Relaxed structures from a DFT study of randomly placed interstitial N atoms in Ru (P63/mmc); 6.2 per 100 lattice sites

They can include metastable forms, forms that only their symmetry keeps from distorting, and reference structures, such as a clean host or a free molecule. Many lattices were held, and may come from another functional. Learned potentials proposed many of the starting structures, and made any amorphous part.

A periodic cell (12 N and 192 Ru atoms), relaxed in PBEsol with the lattice free:
204
Lattice="5.4382 -9.3925 -8.5752 10.8698 0.0092 8.5609 -5.4664 -9.423 8.5908" pbc="T T T"
N 8.142 -9.351 -6.387
Ru 5.38 -10.984 -5.375
Ru 4.015 -8.647 -5.36
Ru 6.567 -8.691 -5.279
Ru 5.419 -12.473 -3.284
Ru 4.041 -10.26 -3.257
Ru 2.562 -7.887 -3.276
Ru 8.077 -7.913 -3.255
Ru 4.059 -5.323 -3.268
Ru 2.666 -12.517 -3.232
Ru 6.762 -10.208 -3.183
Ru 9.53 -10.212 -3.231
Ru 5.516 -7.921 -3.173
N 4.034 -7.027 -2.239
N 5.419 -14.116 -2.1
Ru 2.663 -15.684 -1.119
Ru 1.338 -13.326 -1.111
Ru 6.887 -13.255 -1.066
Ru 3.949 -13.25 -1.054
Ru 2.657 -11.014 -1.085
Ru 5.37 -11.041 -1.099
Ru 8.209 -11.006 -1.114
Ru 10.876 -10.94 -1.11
Ru 3.923 -8.676 -1.073
Ru 12.276 -8.612 -1.073
Ru 9.489 -8.689 -1.035
Ru 1.289 -8.615 -1.03
Ru 6.871 -8.649 -1.038
Ru 2.648 -6.257 -0.982
Ru 5.449 -6.166 -1.048
Ru 1.476 -3.856 -1.033
Ru 4.069 -3.845 -1.04
Ru 8.011 -6.427 -0.93
N 5.403 -9.405 0.091
Ru 2.88 -17.178 0.938
Ru -0.144 -17.289 1.02
Ru 4.08 -14.887 0.998
Ru 1.332 -14.825 1.015
Ru 8.128 -12.559 1.048
Ru 10.888 -12.42 1.025
Ru 12.208 -10.19 1.044
Ru 14.948 -10.161 1.04
Ru 1.269 -0.856 1.03
Ru 6.812 -14.89 1.067
Ru -0.018 -12.553 1.051
Ru 5.448 -12.566 1.08
Ru 2.658 -12.534 1.063
Ru 3.927 -10.26 1.115
Ru 6.846 -10.295 1.078
Ru 9.587 -10.252 1.058
Ru 1.322 -10.191 1.051
Ru -0.036 -7.863 1.108
Ru 2.641 -7.816 1.126
Ru 10.916 -7.802 1.051
Ru 13.605 -7.832 1.054
Ru 5.364 -7.687 1.106
Ru 1.337 -5.469 1.127
Ru 4.062 -5.461 1.116
Ru 6.758 -5.464 1.149
Ru 9.51 -5.514 1.086
Ru -0.016 -3.12 1.082
Ru 2.703 -3.14 1.079
Ru 5.42 -3.094 1.111
Ru 8.147 -7.715 1.189
N 1.371 -16.509 2.141
N 8.155 -9.396 2.275
Ru 5.418 -15.665 3.137
Ru 4.062 -13.419 3.117
Ru 4.19 -17.992 3.233
Ru -0.121 -15.679 3.216
Ru 8.124 -15.699 3.229
Ru 2.801 -15.608 3.201
Ru -1.379 -13.316 3.183
Ru 1.287 -13.303 3.19
Ru 6.856 -13.332 3.187
Ru 12.304 -13.259 3.223
Ru -0.014 -10.968 3.207
Ru 13.563 -10.971 3.176
Ru 2.578 -10.916 3.199
Ru 5.5 -10.924 3.24
Ru -1.387 -8.635 3.217
Ru 1.315 -8.64 3.222
Ru 4.05 -8.563 3.223
Ru 12.202 -8.621 3.165
Ru -0.024 -6.277 3.2
Ru 2.696 -6.265 3.204
Ru 10.856 -6.267 3.197
Ru 13.609 -6.259 3.157
Ru 8.151 -6.188 3.249
Ru 9.526 -4.011 3.228
Ru -1.399 -3.938 3.186
Ru 1.367 -3.908 3.197
Ru 4.055 -3.883 3.225
Ru 2.69 -1.66 3.247
Ru 5.469 -1.57 3.23
Ru 9.428 -13.282 3.268
Ru 8.147 -11.106 3.316
Ru 10.901 -10.949 3.253
Ru 6.641 -8.564 3.281
Ru 9.649 -8.558 3.254
Ru 5.422 -6.257 3.267
Ru 6.73 -3.921 3.254
N 4.048 -11.767 4.277
Ru 5.52 -17.246 5.337
Ru 1.286 -14.858 5.287
Ru 6.827 -14.861 5.341
Ru 12.218 -14.893 5.339
Ru 4.214 -14.818 5.281
Ru -2.696 -12.526 5.345
Ru -0.057 -12.529 5.33
Ru -0.011 -7.88 5.317
Ru 2.699 -7.837 5.346
Ru -1.468 -5.546 5.327
Ru 1.44 -5.529 5.319
Ru 12.271 -5.504 5.286
Ru 8.108 -3.106 5.338
Ru 10.897 -3.019 5.342
Ru 8.135 -17.236 5.366
Ru 9.501 -14.899 5.375
Ru 2.607 -12.569 5.382
Ru 5.555 -12.573 5.383
Ru 8.143 -12.554 5.419
Ru 10.859 -12.537 5.368
Ru -1.386 -10.198 5.35
Ru 1.305 -10.166 5.381
Ru 6.825 -10.157 5.41
Ru 9.504 -10.186 5.39
Ru 12.213 -10.169 5.362
Ru 4.054 -10.085 5.395
Ru 10.871 -7.867 5.36
Ru -2.731 -7.839 5.352
Ru 5.404 -7.834 5.385
Ru 8.127 -7.815 5.373
Ru 4.045 -5.485 5.371
Ru 6.8 -5.471 5.385
Ru 9.426 -5.541 5.365
Ru 2.75 -3.145 5.358
Ru 5.427 -3.139 5.382
Ru 6.789 -0.749 5.37
N 4.045 -16.434 6.433
N 10.871 -4.683 6.482
N 2.734 -14.147 6.581
Ru -1.342 -8.625 7.428
Ru 9.471 -18.024 7.466
Ru 8.126 -15.666 7.496
Ru 10.848 -15.669 7.465
Ru 6.788 -13.339 7.525
Ru 9.502 -13.319 7.495
Ru -2.759 -10.995 7.497
Ru -0.013 -10.999 7.478
Ru 5.44 -10.97 7.505
Ru 8.155 -10.964 7.51
Ru 10.84 -10.968 7.5
Ru 2.69 -10.935 7.528
Ru -4.088 -8.636 7.478
Ru 1.341 -8.628 7.488
Ru 4.063 -8.611 7.498
Ru 6.79 -8.61 7.498
Ru 9.494 -8.61 7.499
Ru 0.004 -6.416 7.493
Ru 2.739 -6.308 7.492
Ru 5.427 -6.265 7.496
Ru 8.104 -6.292 7.505
Ru 4.058 -3.942 7.493
Ru 6.808 -3.914 7.481
Ru 9.392 -3.842 7.507
Ru 8.15 -1.566 7.462
Ru 10.865 -1.506 7.469
Ru 5.536 -15.631 7.562
Ru 1.207 -13.299 7.583
Ru 4.185 -13.243 7.575
Ru 10.861 -6.386 7.557
Ru 9.466 -14.864 9.613
Ru 8.141 -12.528 9.641
Ru -1.327 -10.207 9.6
Ru 1.287 -10.181 9.629
Ru 6.827 -10.155 9.615
Ru 9.486 -10.19 9.646
Ru 4.06 -10.091 9.614
Ru 5.422 -7.892 9.62
Ru 0.033 -7.847 9.626
Ru 2.733 -7.848 9.647
Ru 8.131 -7.833 9.643
Ru 3.963 -5.57 9.617
Ru 6.89 -5.539 9.618
Ru 8.166 -3.114 9.625
Ru 6.778 -14.883 9.693
Ru 2.584 -12.582 9.661
Ru 5.53 -12.564 9.666
Ru 9.478 -5.496 9.652
N 5.418 -4.721 10.69
N 4.055 -11.75 10.768
Ru 6.83 -13.331 11.804
Ru 8.118 -10.962 11.782
Ru 2.581 -10.917 11.82
Ru 5.531 -10.892 11.808
Ru 1.36 -8.644 11.766
Ru 4.079 -8.577 11.814
Ru 6.778 -8.629 11.786
Ru 5.427 -6.39 11.814
Ru 8.169 -6.297 11.777
Ru 4.054 -10.197 13.931
Ru 5.421 -7.851 13.949
Ru 6.762 -10.187 13.95

A periodic cell (12 N and 192 Ru atoms), relaxed in PBEsol with the lattice free:
204
Lattice="-8.1702 9.4225 -4.295 -2.7102 4.7056 12.8477 10.872 9.4076 0.008" pbc="T T T"
Ru 0.064 15.645 -3.257
Ru -6.815 8.645 -3.179
Ru -5.466 11.004 -3.191
Ru -2.745 11.001 -3.191
Ru -4.076 13.347 -3.212
Ru -1.378 13.303 -3.24
Ru 2.671 15.704 -3.198
Ru 1.383 18.073 -3.236
N -1.377 16.478 -2.112
Ru 1.369 5.494 -1.05
Ru -5.444 7.859 -1.088
Ru -2.718 7.949 -1.051
Ru 4.072 10.09 -1.085
Ru -6.816 10.213 -1.081
Ru -4.119 10.209 -1.09
Ru -1.367 10.223 -1.052
Ru 1.312 10.181 -1.073
Ru 6.825 10.16 -1.086
Ru -5.438 12.563 -1.078
Ru -2.724 12.567 -1.08
Ru -0.01 12.578 -1.067
Ru 2.621 12.616 -1.082
Ru 5.455 12.577 -1.062
Ru -1.381 14.784 -1.065
Ru 1.371 14.879 -1.061
Ru 4.052 14.964 -1.108
Ru 0.096 17.326 -1.055
Ru 2.69 17.266 -1.068
Ru -4.226 5.557 -1.043
Ru -1.219 5.562 -1.018
Ru 0.008 7.84 -1.024
Ru 2.725 7.844 -1.05
Ru 8.136 12.403 -1.03
N 4.041 11.752 0.093
Ru 5.343 6.213 1.043
Ru -2.737 6.385 1.038
Ru -6.803 8.64 1.038
Ru -4.082 8.632 1.023
Ru -8.161 10.994 1.005
Ru -5.459 10.99 1.038
Ru -2.751 10.994 1.006
Ru -4.082 13.333 1.048
Ru -1.354 13.337 1.038
Ru -6.806 13.36 1.024
Ru -0.01 15.683 1.041
Ru 0.011 1.575 1.067
Ru -1.252 3.868 1.053
Ru 1.373 3.922 1.083
Ru 0.049 6.287 1.065
Ru 2.737 6.257 1.069
Ru -1.377 8.63 1.054
Ru 1.355 8.635 1.07
Ru 4.037 8.592 1.065
Ru 6.779 8.716 1.057
Ru 2.573 10.91 1.083
Ru 5.542 10.916 1.117
Ru 8.142 10.901 1.065
Ru 0.002 10.995 1.052
Ru 6.723 13.303 1.093
Ru 1.312 13.361 1.085
Ru 4.067 13.477 1.108
Ru -2.731 15.688 1.057
Ru 2.706 15.674 1.058
Ru 5.354 15.722 1.065
Ru -1.365 18.041 1.061
Ru 1.353 18.045 1.056
N -2.706 4.72 2.187
Ru -4.053 10.058 3.118
Ru -6.867 10.193 3.119
Ru -1.405 10.226 3.141
Ru -8.198 12.561 3.09
Ru -5.592 12.639 3.143
Ru -2.575 12.592 3.119
Ru -0.017 17.153 3.141
Ru 2.74 17.223 3.145
Ru 1.419 19.657 3.115
Ru 0.056 3.119 3.21
Ru -1.228 5.543 3.229
Ru 1.362 5.509 3.209
Ru 4.046 5.455 3.237
Ru -4.201 5.552 3.231
Ru -0.008 7.748 3.196
Ru 2.766 7.82 3.2
Ru -5.425 7.859 3.179
Ru -2.768 7.867 3.193
Ru 4.065 10.173 3.233
Ru 9.514 10.185 3.22
Ru 1.454 10.255 3.228
Ru 8.169 12.412 3.226
Ru 2.723 12.55 3.229
Ru 5.386 12.518 3.241
Ru -0.004 12.6 3.185
Ru -4.085 14.948 3.156
Ru -1.362 14.899 3.189
Ru 1.332 14.911 3.204
Ru 4.064 14.909 3.221
Ru -2.761 17.247 3.157
Ru 5.331 7.894 3.255
Ru 6.805 10.221 3.268
N -4.094 11.788 4.106
N -0.017 18.834 4.269
N 0.011 9.408 4.361
Ru -8.25 11.116 5.234
Ru -7.028 13.432 5.246
Ru -1.371 3.928 5.321
Ru -2.711 6.272 5.334
Ru 2.732 6.285 5.349
Ru -5.432 10.896 5.299
Ru 5.416 10.972 5.342
Ru 1.363 13.331 5.326
Ru 4.078 13.324 5.342
Ru 6.783 13.297 5.315
Ru -9.602 13.364 5.31
Ru -4.006 13.378 5.316
Ru -2.71 15.728 5.297
Ru -0.012 15.664 5.347
Ru 2.703 15.663 5.295
Ru -5.437 15.763 5.318
Ru 1.416 17.983 5.325
Ru 4.096 17.97 5.27
Ru -0.044 20.537 5.338
Ru 0.002 6.243 5.376
Ru -4.077 8.592 5.364
Ru -1.486 8.569 5.353
Ru 1.483 8.553 5.389
Ru 4.063 8.626 5.37
Ru -2.696 10.977 5.407
Ru 2.762 11 5.376
Ru 8.149 10.978 5.357
Ru -0.006 11.132 5.355
Ru -1.331 13.353 5.361
Ru 5.403 15.701 5.354
Ru -4.077 18.024 5.354
Ru -1.473 18 5.353
N -6.786 11.817 6.463
N -5.473 14.09 6.477
N 2.749 18.882 6.524
Ru 8.126 12.593 7.435
Ru 6.788 14.75 7.431
Ru -1.336 5.479 7.455
Ru 1.369 5.521 7.454
Ru 2.749 7.834 7.501
Ru -5.516 7.882 7.482
Ru -2.571 7.871 7.48
Ru 0.005 7.858 7.499
Ru -4.002 10.2 7.524
Ru -1.311 10.192 7.536
Ru 1.365 10.191 7.513
Ru 4.082 10.186 7.509
Ru 6.681 10.243 7.46
Ru 0.03 12.422 7.494
Ru -2.687 12.511 7.515
Ru 2.767 12.512 7.478
Ru 5.439 12.529 7.488
Ru -8.281 12.626 7.549
Ru 4.011 14.87 7.458
Ru -6.909 15.002 7.535
Ru -1.464 14.975 7.466
Ru 1.45 14.966 7.463
Ru 2.734 17.14 7.54
Ru -2.735 17.239 7.502
Ru -5.442 17.293 7.5
Ru -0.044 17.287 7.494
Ru -1.364 19.627 7.478
Ru 1.229 19.675 7.535
Ru -0.005 21.972 7.509
Ru -5.265 12.411 7.629
Ru -4 14.962 7.552
Ru -6.586 10.182 7.659
N -4.073 7.019 8.496
N 0.009 14.13 8.555
Ru -0.028 6.313 9.607
Ru 1.38 8.609 9.627
Ru -8.197 11.038 9.641
Ru -2.641 11.019 9.65
Ru 2.719 10.965 9.636
Ru 1.454 13.246 9.649
Ru 4.056 13.319 9.639
Ru 5.35 15.569 9.621
Ru 1.344 18.028 9.631
Ru -1.38 18.066 9.607
Ru -2.632 6.253 9.684
Ru -3.958 8.623 9.684
Ru -1.312 8.659 9.667
Ru 0.021 10.94 9.67
Ru 5.391 10.997 9.667
Ru -1.425 13.299 9.689
Ru 6.787 13.286 9.665
Ru -6.801 13.353 9.662
Ru -4.023 13.364 9.695
Ru -2.746 15.726 9.684
Ru 2.755 15.693 9.676
Ru -0.034 15.804 9.658
Ru 3.968 17.983 9.683
Ru -5.381 11.12 9.766
N -5.42 9.406 10.781
Ru -1.339 5.478 11.809
Ru -2.639 7.827 11.813
Ru 0.021 7.841 11.792
Ru 1.37 10.167 11.762
Ru 4.072 10.184 11.772
Ru 2.71 12.532 11.784
Ru 5.424 12.545 11.781
Ru 6.796 14.899 11.791

A periodic cell (12 N and 192 Ru atoms), relaxed in PBEsol with the lattice free:
204
Lattice="1.3728 -2.3635 12.8759 -12.2183 -7.061 -0.0091 6.7811 -11.7619 -4.273" pbc="T T T"
Ru -4.107 -14.866 -3.254
Ru -1.381 -14.838 -3.32
Ru -5.435 -17.246 -3.2
Ru -2.712 -17.241 -3.192
Ru 1.352 -14.849 -3.236
Ru 0.008 -12.517 -3.243
Ru 2.714 -12.521 -3.207
Ru 5.429 -12.538 -3.184
Ru 4.068 -10.176 -3.174
Ru -2.688 -15.438 -1.201
Ru -0.106 -15.45 -1.22
Ru -4.095 -18.17 -1.093
Ru -5.506 -15.634 -1.108
Ru -6.776 -13.343 -1.083
Ru -4.077 -13.259 -1.103
Ru 1.357 -13.277 -1.103
Ru 4.075 -13.324 -1.073
Ru -1.368 -13.231 -1.1
Ru -8.145 -10.978 -1.067
Ru -5.474 -10.974 -1.103
Ru -2.761 -11.019 -1.127
Ru 0.049 -10.99 -1.115
Ru 2.737 -10.965 -1.07
Ru 5.404 -10.985 -1.08
Ru -6.823 -8.659 -1.063
Ru -4.128 -8.674 -1.066
Ru -1.218 -8.619 -1.093
Ru 1.369 -8.622 -1.078
Ru 4.1 -8.617 -1.058
Ru 0.068 -6.304 -1.063
Ru 2.749 -6.274 -1.067
Ru 1.365 -3.909 -1.056
Ru -2.509 -6.384 -0.958
N -4.015 -16.468 -0.018
N -1.417 -16.476 -0.035
N -2.707 -9.422 0.107
Ru -8.129 -12.552 1.037
Ru 2.717 -12.557 1.042
Ru -5.435 -12.54 1.048
Ru 0.001 -12.539 1.045
Ru 1.363 -10.221 1.009
Ru -8.159 -7.87 1.049
Ru 0.034 -7.819 1.044
Ru 2.725 -7.849 1.042
Ru -5.493 -17.313 1.097
Ru -6.815 -14.889 1.064
Ru -4.109 -14.796 1.089
Ru -1.339 -14.797 1.103
Ru 1.406 -14.825 1.105
Ru -2.715 -12.585 1.08
Ru 5.436 -12.526 1.074
Ru -4.198 -10.266 1.131
Ru -1.229 -10.277 1.085
Ru -9.5 -10.204 1.078
Ru -6.795 -10.212 1.072
Ru 4.105 -10.193 1.07
Ru -10.852 -7.866 1.07
Ru -5.48 -7.835 1.081
Ru -6.802 -5.481 1.077
Ru -4.059 -5.495 1.098
Ru -1.335 -5.486 1.125
Ru 1.384 -5.485 1.062
Ru -2.696 -3.119 1.052
Ru 0.027 -3.133 1.129
Ru -2.687 -17.49 1.187
Ru -2.725 -7.727 1.172
Ru 1.205 -8.726 3.086
Ru -3.976 -3.823 3.148
Ru -2.725 -15.828 3.225
Ru -5.48 -15.709 3.212
Ru 0.046 -15.726 3.23
Ru 2.641 -15.561 3.246
Ru 6.76 -13.36 3.225
Ru -6.786 -13.348 3.223
Ru -4.17 -13.272 3.208
Ru -1.263 -13.278 3.215
Ru 1.35 -13.318 3.238
Ru 4.077 -13.28 3.204
Ru 2.697 -11.064 3.172
Ru -8.15 -11.025 3.209
Ru -5.451 -11.021 3.243
Ru -2.712 -10.968 3.213
Ru -0.033 -11.012 3.222
Ru 5.453 -10.998 3.239
Ru -9.506 -8.651 3.221
Ru -6.819 -8.65 3.201
Ru -4.124 -8.663 3.232
Ru -1.367 -8.671 3.186
Ru 4.175 -8.585 3.195
Ru -8.155 -6.433 3.166
Ru -5.442 -6.433 3.185
Ru -2.672 -6.278 3.236
Ru -0.025 -6.256 3.183
Ru 2.783 -6.216 3.172
Ru -1.361 -3.918 3.221
Ru 1.38 -3.914 3.21
Ru 0.013 -1.568 3.221
Ru -1.37 -18.069 3.321
Ru -4.1 -18.047 3.258
N -5.498 -4.685 4.124
N -2.723 -14.134 4.262
N 2.708 -9.38 4.292
N 1.42 -7.142 4.344
Ru -4.07 -10.284 5.335
Ru -2.612 -7.951 5.314
Ru -1.317 -5.457 5.325
Ru -4.06 -5.377 5.338
Ru 0.029 -3.156 5.334
Ru -4.096 -19.53 5.363
Ru -2.739 -17.317 5.406
Ru -5.432 -17.247 5.389
Ru -0.022 -17.246 5.427
Ru -4.145 -14.972 5.407
Ru -1.273 -14.965 5.39
Ru -6.73 -14.891 5.396
Ru 1.307 -14.856 5.395
Ru 4.125 -14.76 5.431
Ru -8.098 -12.554 5.395
Ru -5.464 -12.554 5.4
Ru 2.731 -12.587 5.393
Ru -2.702 -12.466 5.419
Ru 0.048 -12.528 5.406
Ru 5.387 -12.524 5.366
Ru 1.296 -10.271 5.408
Ru -9.501 -10.244 5.371
Ru -6.789 -10.221 5.361
Ru -1.351 -10.209 5.375
Ru 4.152 -10.205 5.438
Ru -5.572 -7.967 5.356
Ru -10.875 -7.907 5.395
Ru -8.141 -7.932 5.408
Ru -0.092 -7.907 5.401
Ru -6.86 -5.652 5.435
Ru 1.406 -5.422 5.409
Ru -2.672 -3.112 5.353
Ru 2.922 -7.76 5.526
N -4.069 -7.063 6.362
Ru -1.264 -3.91 7.429
Ru -1.387 -18.062 7.53
Ru -4.079 -18.007 7.539
Ru -2.707 -15.69 7.521
Ru 2.716 -15.667 7.529
Ru 0.006 -15.639 7.522
Ru -6.773 -13.352 7.541
Ru -4.076 -13.35 7.521
Ru -1.342 -13.34 7.522
Ru 1.367 -13.32 7.527
Ru -8.119 -11.011 7.506
Ru -5.435 -11.002 7.496
Ru -2.72 -10.976 7.531
Ru 0.021 -11.002 7.522
Ru 2.734 -10.986 7.542
Ru -4.107 -8.761 7.468
Ru -9.509 -8.669 7.523
Ru -6.828 -8.695 7.55
Ru -1.318 -8.658 7.529
Ru 1.392 -8.642 7.523
Ru -5.538 -6.288 7.545
Ru -2.613 -6.266 7.455
Ru 0.048 -6.301 7.494
Ru 1.361 -3.924 7.528
Ru -5.422 -15.694 7.553
Ru 4.094 -13.317 7.556
Ru 6.685 -13.273 7.579
Ru 5.447 -10.996 7.562
Ru 4.127 -8.638 7.601
Ru 2.754 -6.255 7.573
N -2.739 -4.685 8.648
Ru -4.071 -14.896 9.637
Ru -1.351 -14.886 9.609
Ru -2.721 -12.586 9.609
Ru 0.028 -12.55 9.637
Ru -9.406 -10.27 9.633
Ru -1.246 -10.28 9.627
Ru -4.159 -10.216 9.608
Ru 1.389 -10.197 9.638
Ru 0.124 -7.862 9.612
Ru -2.883 -7.788 9.56
Ru 1.399 -5.525 9.644
Ru -0.033 -3.168 9.643
Ru -5.425 -17.26 9.654
Ru -6.754 -14.909 9.681
Ru -8.116 -12.555 9.665
Ru 2.743 -12.552 9.663
Ru -5.42 -12.549 9.651
Ru -6.793 -10.236 9.671
Ru 4.105 -10.21 9.682
Ru -8.135 -7.866 9.659
Ru 2.746 -7.856 9.67
Ru -5.484 -7.839 9.663
Ru -4.226 -5.537 9.675
Ru -1.248 -5.477 9.692
N -2.669 -9.375 10.748
N -10.839 -9.424 10.805
N -1.393 -7.128 10.798
Ru -8.098 -11.03 11.825
Ru -6.792 -8.639 11.819
Ru -4.179 -8.605 11.849
Ru -5.428 -6.287 11.817
Ru -2.812 -6.198 11.833
Ru -9.386 -8.583 11.855
Ru 0.14 -6.289 11.881
Ru 1.378 -4.066 11.858
Ru -1.367 -3.894 11.862
